Relaxed structures: amorphous Nb0.8Ca0.2O2.2 on GaN

The learned potential PET-MAD made the insulator by melting and quenching. DFT then relaxed each cell, the stacks only partly.

A periodic stack with two interfaces, and hydrogen caps where the channel is cut (Ca7Ga120H18N120Nb28O86), relaxed in r2SCAN:
379
Lattice="9.5674 5.5237 0 -9.5674 5.5237 0 0 0 53.3894" pbc="T T T"
Ga -6.358 5.54 0.002
Ga -3.177 5.535 0.037
Ga 3.21 5.52 0.01
Ga -4.764 8.277 0.044
Ga -1.593 8.282 0.037
Ga -0.01 11.035 0.094
N -3.187 1.841 0.585
N -4.773 4.597 0.621
N -1.585 4.594 0.621
N 1.595 4.592 0.579
N 1.616 10.111 0.603
N 0.023 1.835 0.665
N 3.195 1.854 0.657
N 4.792 4.599 0.658
N -3.177 7.369 0.686
N 0.012 7.38 0.652
N 3.185 7.353 0.66
N -1.607 10.114 0.69
Ga -3.188 1.841 2.567
Ga 0.006 1.845 2.599
Ga 3.188 1.846 2.594
Ga -4.782 4.602 2.585
Ga -1.592 4.602 2.581
Ga 1.595 4.6 2.564
Ga 4.786 4.603 2.596
Ga 7.966 4.599 2.614
Ga -3.187 7.369 2.613
Ga 0.004 7.37 2.591
Ga 3.186 7.364 2.595
Ga 1.6 10.12 2.579
N 0 0 3.237
N -4.784 2.762 3.237
N -1.595 2.762 3.237
N 1.595 2.762 3.237
N 4.784 2.762 3.237
N -6.378 5.524 3.237
N -3.189 5.524 3.237
N 0 5.524 3.237
N 3.189 5.524 3.237
N 6.378 5.524 3.237
N -1.595 8.286 3.237
N 1.595 8.286 3.237
Ga 0 0 5.194
Ga -4.784 2.762 5.194
Ga -1.595 2.762 5.194
Ga 1.595 2.762 5.194
Ga 4.784 2.762 5.194
Ga -6.378 5.524 5.194
Ga -3.189 5.524 5.194
Ga 0 5.524 5.194
Ga 3.189 5.524 5.194
Ga 6.378 5.524 5.194
Ga -1.595 8.286 5.194
Ga 1.595 8.286 5.194
N -3.189 1.841 5.835
N 0 1.841 5.835
N 3.189 1.841 5.835
N -7.973 4.603 5.835
N -4.784 4.603 5.835
N -1.595 4.603 5.835
N 1.595 4.603 5.835
N 4.784 4.603 5.835
N 7.973 4.603 5.835
N -3.189 7.365 5.835
N 0 7.365 5.835
N 3.189 7.365 5.835
Ga -3.189 1.841 7.792
Ga 0 1.841 7.792
Ga 3.189 1.841 7.792
Ga -7.973 4.603 7.792
Ga -4.784 4.603 7.792
Ga -1.595 4.603 7.792
Ga 1.595 4.603 7.792
Ga 4.784 4.603 7.792
Ga 7.973 4.603 7.792
Ga -3.189 7.365 7.792
Ga 0 7.365 7.792
Ga 3.189 7.365 7.792
N 0 0 8.432
N -4.784 2.762 8.432
N -1.595 2.762 8.432
N 1.595 2.762 8.432
N 4.784 2.762 8.432
N -6.378 5.524 8.432
N -3.189 5.524 8.432
N 0 5.524 8.432
N 3.189 5.524 8.432
N 6.378 5.524 8.432
N -1.595 8.286 8.432
N 1.595 8.286 8.432
Ga 0 0 10.389
Ga -4.784 2.762 10.389
Ga -1.595 2.762 10.389
Ga 1.595 2.762 10.389
Ga 4.784 2.762 10.389
Ga -6.378 5.524 10.389
Ga -3.189 5.524 10.389
Ga 0 5.524 10.389
Ga 3.189 5.524 10.389
Ga 6.378 5.524 10.389
Ga -1.595 8.286 10.389
Ga 1.595 8.286 10.389
N -3.189 1.841 11.029
N 0 1.841 11.029
N 3.189 1.841 11.029
N -7.973 4.603 11.029
N -4.784 4.603 11.029
N -1.595 4.603 11.029
N 1.595 4.603 11.029
N 4.784 4.603 11.029
N 7.973 4.603 11.029
N -3.189 7.365 11.029
N 0 7.365 11.029
N 3.189 7.365 11.029
H -3.189 1.841 12.049
H 0 1.841 12.049
H 3.189 1.841 12.049
H -7.973 4.603 12.049
H -1.595 4.603 12.049
H 4.784 4.603 12.049
H -3.189 7.365 12.049
H 0 7.365 12.049
H 3.189 7.365 12.049
H -3.189 1.841 16.009
H 0 1.841 16.009
H 3.189 1.841 16.009
H -7.973 4.603 16.009
H -1.595 4.603 16.009
H 4.784 4.603 16.009
H -3.189 7.365 16.009
H 0 7.365 16.009
H 3.189 7.365 16.009
N -3.189 1.841 17.029
N 0 1.841 17.029
N 3.189 1.841 17.029
N -7.973 4.603 17.029
N -4.784 4.603 17.029
N -1.595 4.603 17.029
N 1.595 4.603 17.029
N 4.784 4.603 17.029
N 7.973 4.603 17.029
N -3.189 7.365 17.029
N 0 7.365 17.029
N 3.189 7.365 17.029
Ga 0 0 17.669
Ga -4.784 2.762 17.669
Ga -1.595 2.762 17.669
Ga 1.595 2.762 17.669
Ga 4.784 2.762 17.669
Ga -6.378 5.524 17.669
Ga -3.189 5.524 17.669
Ga 0 5.524 17.669
Ga 3.189 5.524 17.669
Ga 6.378 5.524 17.669
Ga -1.595 8.286 17.669
Ga 1.595 8.286 17.669
N 0 0 19.626
N -4.784 2.762 19.626
N -1.595 2.762 19.626
N 1.595 2.762 19.626
N 4.784 2.762 19.626
N -6.378 5.524 19.626
N -3.189 5.524 19.626
N 0 5.524 19.626
N 3.189 5.524 19.626
N 6.378 5.524 19.626
N -1.595 8.286 19.626
N 1.595 8.286 19.626
Ga -3.189 1.841 20.266
Ga 0 1.841 20.266
Ga 3.189 1.841 20.266
Ga -7.973 4.603 20.266
Ga -4.784 4.603 20.266
Ga -1.595 4.603 20.266
Ga 1.595 4.603 20.266
Ga 4.784 4.603 20.266
Ga 7.973 4.603 20.266
Ga -3.189 7.365 20.266
Ga 0 7.365 20.266
Ga 3.189 7.365 20.266
N -3.189 1.841 22.223
N 0 1.841 22.223
N 3.189 1.841 22.223
N -7.973 4.603 22.223
N -4.784 4.603 22.223
N -1.595 4.603 22.223
N 1.595 4.603 22.223
N 4.784 4.603 22.223
N 7.973 4.603 22.223
N -3.189 7.365 22.223
N 0 7.365 22.223
N 3.189 7.365 22.223
Ga 0 0 22.863
Ga -4.784 2.762 22.863
Ga -1.595 2.762 22.863
Ga 1.595 2.762 22.863
Ga 4.784 2.762 22.863
Ga -6.378 5.524 22.863
Ga -3.189 5.524 22.863
Ga 0 5.524 22.863
Ga 3.189 5.524 22.863
Ga 6.378 5.524 22.863
Ga -1.595 8.286 22.863
Ga 1.595 8.286 22.863
N 0 0 24.82
N -4.784 2.762 24.82
N -1.595 2.762 24.82
N 1.595 2.762 24.82
N 4.784 2.762 24.82
N -6.378 5.524 24.82
N -3.189 5.524 24.82
N 0 5.524 24.82
N 3.189 5.524 24.82
N 6.378 5.524 24.82
N -1.595 8.286 24.82
N 1.595 8.286 24.82
Ga -4.786 4.604 25.447
Ga 1.59 10.119 25.446
Ga -3.18 1.842 25.469
Ga -0.004 1.841 25.479
Ga 3.191 1.853 25.479
Ga -1.589 4.603 25.468
Ga 1.598 4.599 25.48
Ga 4.78 4.607 25.462
Ga 7.968 4.608 25.463
Ga -3.191 7.366 25.472
Ga -0.006 7.36 25.472
Ga 3.188 7.373 25.463
N -0.01 1.83 27.438
N -3.166 1.855 27.42
N 3.2 1.867 27.449
N -4.797 4.618 27.389
N -1.581 4.607 27.412
N 1.611 4.586 27.443
N 4.765 4.626 27.399
N 7.942 4.619 27.408
N -0.03 7.345 27.424
N -3.197 7.365 27.433
N 3.192 7.401 27.414
N 1.576 10.102 27.374
Ga -4.763 2.792 28.014
Ga -6.4 5.517 27.979
Ga -3.193 5.518 28.019
Ga 3.19 5.553 28.046
Ga -1.616 8.301 28.048
Ga 1.571 8.278 28.047
Ga -0.01 11.02 28.035
Ga 1.585 2.742 28.098
Ga -1.587 2.778 28.092
Ga 4.8 2.798 28.08
Ga 0.006 5.506 28.078
Ga 6.355 5.535 28.053
O -3.215 5.231 29.823
O -6.67 5.565 29.782
O -4.478 2.767 29.856
O 5.026 3.077 29.885
O 0.285 5.293 29.916
O 6.077 5.581 29.893
O 3.185 5.932 29.875
O 1.269 8.074 29.874
O -1.64 8.606 29.873
O 0.131 10.79 29.864
O 1.343 2.511 29.954
O -1.514 3.007 29.953
Nb -7.809 6.283 31.038
Nb 4.813 6.597 30.998
Nb 1.514 6.456 31.147
Nb -0.218 9.188 31.064
Nb -0.057 3.552 31.21
Nb -3.275 3.951 31.157
Nb 6.038 3.637 31.349
O -3.001 7.427 31.948
O 0.266 7.526 32.05
O 1.283 4.713 32.093
O 3.08 6.939 32.107
O -1.655 9.813 32.117
O 1.018 10.334 32.126
O 0.322 2 32.196
O -3.883 2.342 32.186
O -1.607 4.149 32.206
O 5.336 5.33 32.243
O -6.489 6.706 32.188
O -4.352 4.982 32.282
O 4.6 3.143 32.605
Nb -4.511 6.807 32.998
Ca -0.416 0.252 33.728
Ca 2.483 3.519 33.844
Ca 4.169 7.119 34.17
O -3.396 6.514 34.507
O -5.766 7.106 34.553
O 0.227 3.91 35.009
Ca -2.051 4.493 35.062
O 3.481 5.173 35.069
O 7.587 6.003 35.285
O 0.665 1.135 35.48
O -3.789 2.701 35.55
O 3.201 8.592 35.536
Nb -4.769 6.703 36.109
O 2.484 3.08 36.343
Nb 0.618 2.688 36.352
O -3.678 5.122 36.533
Nb 6.768 6.945 36.55
Nb -5.251 3.799 36.741
Nb 3.884 4.415 36.747
O -1.423 2.946 36.847
O -6.06 5.61 36.935
O -4.452 8.332 36.944
O 5.416 5.695 36.971
O 3.153 5.113 38.202
O 4.435 8.319 38.216
O 0.53 2.691 38.405
O -2.5 1.476 38.557
Nb -1.215 2.837 39.028
Ca 4.835 6.286 39.232
O -1.762 4.501 39.394
O 6.302 4.472 39.701
O -4.961 4.89 40.612
O -0.284 9.376 40.663
O -1.268 2.171 40.925
Ca -2.863 5.652 41.026
O 2.677 7.916 41.03
Nb -2.207 9.492 41.02
O 5.211 7.276 41.337
O -2.674 7.825 41.49
Nb -5.345 3.576 41.714
Nb 1.23 8.865 41.723
O -7.237 4.678 42.126
Nb -2.619 1.783 42.15
O -3.288 3.757 42.207
O 7.114 5.398 42.305
O 0.684 8.102 43.329
O -5.318 3.819 43.629
O -2.414 2.244 43.98
O -2.746 5.398 44.27
Nb -3.509 3.865 44.355
Nb 0.759 7.905 45.318
O -0.072 6.488 45.785
O 2.601 7.809 46.072
O -4.231 3.647 46.189
O 0.001 9.297 46.183
Nb -5.915 3.494 47.02
O -6.833 4.99 46.955
Ca 0.586 10.628 47.826
O 3.554 8.64 48.913
O -0.093 3.414 49.136
O 1.653 1.097 49.33
O 8.466 6.141 49.283
O 4.535 6.175 49.355
O -4.732 6.693 49.43
O -1.608 6.741 49.41
O 1.602 6.715 49.365
O -0.192 9.098 49.53
O 3.462 3.495 49.567
O 6.395 3.695 49.597
Nb -0.048 2.145 50.26
Nb 4.735 4.59 50.299
Nb -6.436 7.144 50.298
Nb 0.094 7.167 50.282
Nb 3.313 7.414 50.337
Nb 8.082 4.676 50.415
Nb -3.164 7.19 50.352
O 1.622 2.531 51.484
O 6.413 5.241 51.545
O 1.679 8.032 51.493
O -1.278 2.685 51.569
O 3.488 5.583 51.557
O -6.315 5.816 51.582
O -3.151 5.879 51.622
O -0.019 5.851 51.571
O 4.438 8.203 51.563
O -4.725 8.275 51.574
O -1.59 8.288 51.553
O 9.255 5.433 51.672
Ga 1.602 2.735 53.35
Ga -1.566 2.747 53.365
Ga -0.007 5.541 53.377
Ga 6.386 5.505 53.383
Ga 1.61 8.263 53.354
Ga 4.766 8.279 53.384

A periodic stack with two interfaces, and hydrogen caps where the channel is cut (Ca7Ga120H18N120Nb28O86), relaxed in r2SCAN:
379
Lattice="9.5674 5.5237 0 -9.5674 5.5237 0 0 0 51.4051" pbc="T T T"
Ga 4.718 2.774 0.049
Ga -3.16 5.481 0.012
Ga 0.032 5.517 0.038
Ga 3.225 5.55 0.004
Ga 4.755 8.299 0.003
Ga 0 11.026 0.034
Ga -1.581 2.726 0.078
Ga 1.592 2.717 0.052
N -7.955 4.613 0.622
N -4.776 4.61 0.631
N 1.629 4.588 0.617
N 6.365 7.34 0.597
N -3.194 7.357 0.558
N 0.003 7.372 0.614
N -1.616 10.104 0.6
N -0.01 1.808 0.697
N -1.56 4.579 0.68
N 4.799 4.607 0.664
N -6.386 7.34 0.701
N 3.173 7.391 0.672
Ga 0 1.836 2.619
Ga -7.965 4.606 2.576
Ga -4.787 4.605 2.58
Ga -1.589 4.6 2.611
Ga 1.604 4.601 2.581
Ga 4.788 4.608 2.593
Ga 7.963 4.601 2.567
Ga -6.379 7.357 2.612
Ga -3.188 7.366 2.559
Ga 0.001 7.371 2.577
Ga 3.184 7.371 2.597
Ga 6.373 7.357 2.572
N 0 0 3.237
N -4.784 2.762 3.237
N -1.595 2.762 3.237
N 1.595 2.762 3.237
N 4.784 2.762 3.237
N -6.378 5.524 3.237
N -3.189 5.524 3.237
N 0 5.524 3.237
N 3.189 5.524 3.237
N 6.378 5.524 3.237
N -1.595 8.286 3.237
N 1.595 8.286 3.237
Ga 0 0 5.194
Ga -4.784 2.762 5.194
Ga -1.595 2.762 5.194
Ga 1.595 2.762 5.194
Ga 4.784 2.762 5.194
Ga -6.378 5.524 5.194
Ga -3.189 5.524 5.194
Ga 0 5.524 5.194
Ga 3.189 5.524 5.194
Ga 6.378 5.524 5.194
Ga -1.595 8.286 5.194
Ga 1.595 8.286 5.194
N -3.189 1.841 5.835
N 0 1.841 5.835
N 3.189 1.841 5.835
N -7.973 4.603 5.835
N -4.784 4.603 5.835
N -1.595 4.603 5.835
N 1.595 4.603 5.835
N 4.784 4.603 5.835
N 7.973 4.603 5.835
N -3.189 7.365 5.835
N 0 7.365 5.835
N 3.189 7.365 5.835
Ga -3.189 1.841 7.792
Ga 0 1.841 7.792
Ga 3.189 1.841 7.792
Ga -7.973 4.603 7.792
Ga -4.784 4.603 7.792
Ga -1.595 4.603 7.792
Ga 1.595 4.603 7.792
Ga 4.784 4.603 7.792
Ga 7.973 4.603 7.792
Ga -3.189 7.365 7.792
Ga 0 7.365 7.792
Ga 3.189 7.365 7.792
N 0 0 8.432
N -4.784 2.762 8.432
N -1.595 2.762 8.432
N 1.595 2.762 8.432
N 4.784 2.762 8.432
N -6.378 5.524 8.432
N -3.189 5.524 8.432
N 0 5.524 8.432
N 3.189 5.524 8.432
N 6.378 5.524 8.432
N -1.595 8.286 8.432
N 1.595 8.286 8.432
Ga 0 0 10.389
Ga -4.784 2.762 10.389
Ga -1.595 2.762 10.389
Ga 1.595 2.762 10.389
Ga 4.784 2.762 10.389
Ga -6.378 5.524 10.389
Ga -3.189 5.524 10.389
Ga 0 5.524 10.389
Ga 3.189 5.524 10.389
Ga 6.378 5.524 10.389
Ga -1.595 8.286 10.389
Ga 1.595 8.286 10.389
N -3.189 1.841 11.029
N 0 1.841 11.029
N 3.189 1.841 11.029
N -7.973 4.603 11.029
N -4.784 4.603 11.029
N -1.595 4.603 11.029
N 1.595 4.603 11.029
N 4.784 4.603 11.029
N 7.973 4.603 11.029
N -3.189 7.365 11.029
N 0 7.365 11.029
N 3.189 7.365 11.029
H -3.189 1.841 12.049
H 0 1.841 12.049
H 3.189 1.841 12.049
H -7.973 4.603 12.049
H -1.595 4.603 12.049
H 4.784 4.603 12.049
H -3.189 7.365 12.049
H 0 7.365 12.049
H 3.189 7.365 12.049
H -3.189 1.841 16.009
H 0 1.841 16.009
H 3.189 1.841 16.009
H -7.973 4.603 16.009
H -1.595 4.603 16.009
H 4.784 4.603 16.009
H -3.189 7.365 16.009
H 0 7.365 16.009
H 3.189 7.365 16.009
N -3.189 1.841 17.029
N 0 1.841 17.029
N 3.189 1.841 17.029
N -7.973 4.603 17.029
N -4.784 4.603 17.029
N -1.595 4.603 17.029
N 1.595 4.603 17.029
N 4.784 4.603 17.029
N 7.973 4.603 17.029
N -3.189 7.365 17.029
N 0 7.365 17.029
N 3.189 7.365 17.029
Ga 0 0 17.669
Ga -4.784 2.762 17.669
Ga -1.595 2.762 17.669
Ga 1.595 2.762 17.669
Ga 4.784 2.762 17.669
Ga -6.378 5.524 17.669
Ga -3.189 5.524 17.669
Ga 0 5.524 17.669
Ga 3.189 5.524 17.669
Ga 6.378 5.524 17.669
Ga -1.595 8.286 17.669
Ga 1.595 8.286 17.669
N 0 0 19.626
N -4.784 2.762 19.626
N -1.595 2.762 19.626
N 1.595 2.762 19.626
N 4.784 2.762 19.626
N -6.378 5.524 19.626
N -3.189 5.524 19.626
N 0 5.524 19.626
N 3.189 5.524 19.626
N 6.378 5.524 19.626
N -1.595 8.286 19.626
N 1.595 8.286 19.626
Ga -3.189 1.841 20.266
Ga 0 1.841 20.266
Ga 3.189 1.841 20.266
Ga -7.973 4.603 20.266
Ga -4.784 4.603 20.266
Ga -1.595 4.603 20.266
Ga 1.595 4.603 20.266
Ga 4.784 4.603 20.266
Ga 7.973 4.603 20.266
Ga -3.189 7.365 20.266
Ga 0 7.365 20.266
Ga 3.189 7.365 20.266
N -3.189 1.841 22.223
N 0 1.841 22.223
N 3.189 1.841 22.223
N -7.973 4.603 22.223
N -4.784 4.603 22.223
N -1.595 4.603 22.223
N 1.595 4.603 22.223
N 4.784 4.603 22.223
N 7.973 4.603 22.223
N -3.189 7.365 22.223
N 0 7.365 22.223
N 3.189 7.365 22.223
Ga 0 0 22.863
Ga -4.784 2.762 22.863
Ga -1.595 2.762 22.863
Ga 1.595 2.762 22.863
Ga 4.784 2.762 22.863
Ga -6.378 5.524 22.863
Ga -3.189 5.524 22.863
Ga 0 5.524 22.863
Ga 3.189 5.524 22.863
Ga 6.378 5.524 22.863
Ga -1.595 8.286 22.863
Ga 1.595 8.286 22.863
N 0 0 24.82
N -4.784 2.762 24.82
N -1.595 2.762 24.82
N 1.595 2.762 24.82
N 4.784 2.762 24.82
N -6.378 5.524 24.82
N -3.189 5.524 24.82
N 0 5.524 24.82
N 3.189 5.524 24.82
N 6.378 5.524 24.82
N -1.595 8.286 24.82
N 1.595 8.286 24.82
Ga -3.189 7.364 25.44
Ga 0 1.837 25.465
Ga 3.191 1.842 25.464
Ga -7.976 4.607 25.468
Ga -4.786 4.611 25.465
Ga -1.595 4.605 25.457
Ga 1.601 4.603 25.459
Ga 4.787 4.606 25.474
Ga 7.969 4.62 25.489
Ga 0.004 7.362 25.478
Ga 3.18 7.366 25.457
Ga 6.375 7.361 25.471
N -0.009 1.844 27.413
N 3.194 1.85 27.419
N -7.986 4.621 27.404
N -4.79 4.629 27.427
N -1.598 4.605 27.403
N 1.614 4.6 27.402
N 4.786 4.61 27.423
N -3.18 7.365 27.364
N 3.157 7.379 27.394
N 6.354 7.37 27.436
N 7.955 4.654 27.473
N -0.004 7.356 27.461
Ga -1.616 2.762 28.011
Ga 1.602 2.766 28.022
Ga -3.181 5.528 28.025
Ga 3.187 5.539 28.044
Ga -4.773 8.29 28.016
Ga -1.609 8.311 27.988
Ga 4.755 8.299 27.998
Ga 0.009 0.016 28.102
Ga -6.391 5.54 28.069
Ga 0.014 5.495 28.055
Ga 1.583 8.311 28.071
Ga 6.336 5.544 28.161
O 0.142 5.056 29.841
O -4.497 8.117 29.83
O -1.753 8.379 29.841
O 4.478 8.357 29.825
O 1.47 2.579 29.882
O -1.551 2.786 29.874
O -6.574 5.546 29.909
O 3.297 5.648 29.866
O -3.083 5.689 29.887
O 1.55 8.539 29.913
O -9.396 5.569 29.977
O 6.024 5.689 29.986
Nb -3.083 7.328 30.728
Nb -0.17 3.506 30.817
Nb -8.017 6.372 31.039
Nb 3.133 8.928 30.983
Nb 4.59 6.028 31.142
Ca -0.239 9.055 31.389
O 3.083 7.384 31.946
O -1.304 6.996 32.042
O 0.424 1.984 32.081
O -7.862 4.731 32.135
O 4.408 4.551 32.229
O -5.388 4.419 32.303
O 5.614 7.467 32.303
O -0.681 4.283 32.431
O -6.587 7.081 32.435
O -3.842 7.657 32.448
O -1.607 9.716 33.115
O -3.179 4.925 33.263
Nb 4.211 2.809 33.401
Nb -1.539 5.801 33.464
Nb -4.134 3.249 33.591
Nb -6.488 5.377 33.823
Ca 0.442 3.203 34.414
O 2.888 3.955 34.365
O -5.491 6.773 34.609
O -2.599 3.002 34.714
O 5.465 3.695 34.663
O -5.628 3.869 34.671
O -0.23 5.341 34.694
Nb -2.142 9.096 34.678
O -8.049 5.456 34.782
O -1.986 7.217 34.817
O 5.089 6.693 34.915
Nb 3.772 5.366 35.447
O -0.66 1.437 35.594
O -0.216 9.075 35.596
O 2.383 6.356 35.857
Nb 6.862 6.971 35.874
O 7.398 5.06 35.969
Ca 0.175 6.853 36.314
Nb 0.061 10.868 36.272
O 1.011 3.423 36.671
O 4.478 4.871 37.094
O -8.142 6.188 37.303
O -2.983 1.973 37.469
O -5.816 7.625 37.843
Nb 1.748 2.445 37.948
O -0.562 10.367 38.078
O -0.575 7.52 38.395
Nb 4.495 3.598 38.602
O -3.143 8.959 38.655
O 2.624 4.179 38.844
Nb -1.3 8.989 39.09
O 1 2.519 39.678
O 4.299 3.476 40.494
Nb 2.355 3.446 40.838
O -1.081 9.189 40.941
O 1.834 4.851 41.777
O -8.522 5.225 41.884
O 2.385 2.017 42.03
Nb -0.22 9.521 42.711
O 0.653 8.029 43.01
Nb -7.656 6.152 43.34
Ca 1.841 6.224 43.611
O -6.146 5.13 43.672
O -1.631 9.484 43.999
O 3.453 7.62 44.106
O -9.132 5.336 44.265
O 1.969 2.057 44.642
Nb -5.457 3.631 44.725
O -3.547 3.564 44.756
O 7.203 6.575 44.844
O -0.563 3.136 45.279
O 1.571 4.928 45.427
Nb 8.087 5.012 45.632
Nb -2.292 2.632 45.853
Nb 1.293 3.245 45.945
O -5.956 3.879 46.407
O 6.677 4.332 46.436
O -0.178 9.728 46.9
O -1.112 1.16 47.026
O -2.156 4.557 47.076
O 3.977 6.192 47.158
O 2.766 3.369 47.279
O 1.613 1.081 47.428
O -3.44 2.291 47.379
O 0.26 7.026 47.403
O -4.79 6.877 47.489
O 0.204 3.467 47.706
Ca 1.962 5.528 47.957
Ca -4.568 4.579 48.084
Ca -3.48 8.759 48.233
Nb 0.058 8.512 48.332
Nb -6.284 7.34 48.42
Nb 0.109 1.449 48.452
Nb 4.95 6.67 48.555
Nb -1.31 4.422 48.681
O 6.162 5.415 49.437
O -1.533 8.305 49.432
O -6.152 5.706 49.529
O 1.479 8.46 49.54
O -1.343 2.691 49.604
O -2.849 5.145 49.618
O 0.013 5.479 49.587
O 9.45 5.495 49.589
O 3.422 5.872 49.639
O 4.689 8.315 49.569
O 1.539 2.317 49.677
O 4.36 2.892 49.651
Ga -6.366 5.537 51.349
Ga 6.363 5.492 51.316
Ga -1.585 8.271 51.336
Ga 1.614 8.3 51.379
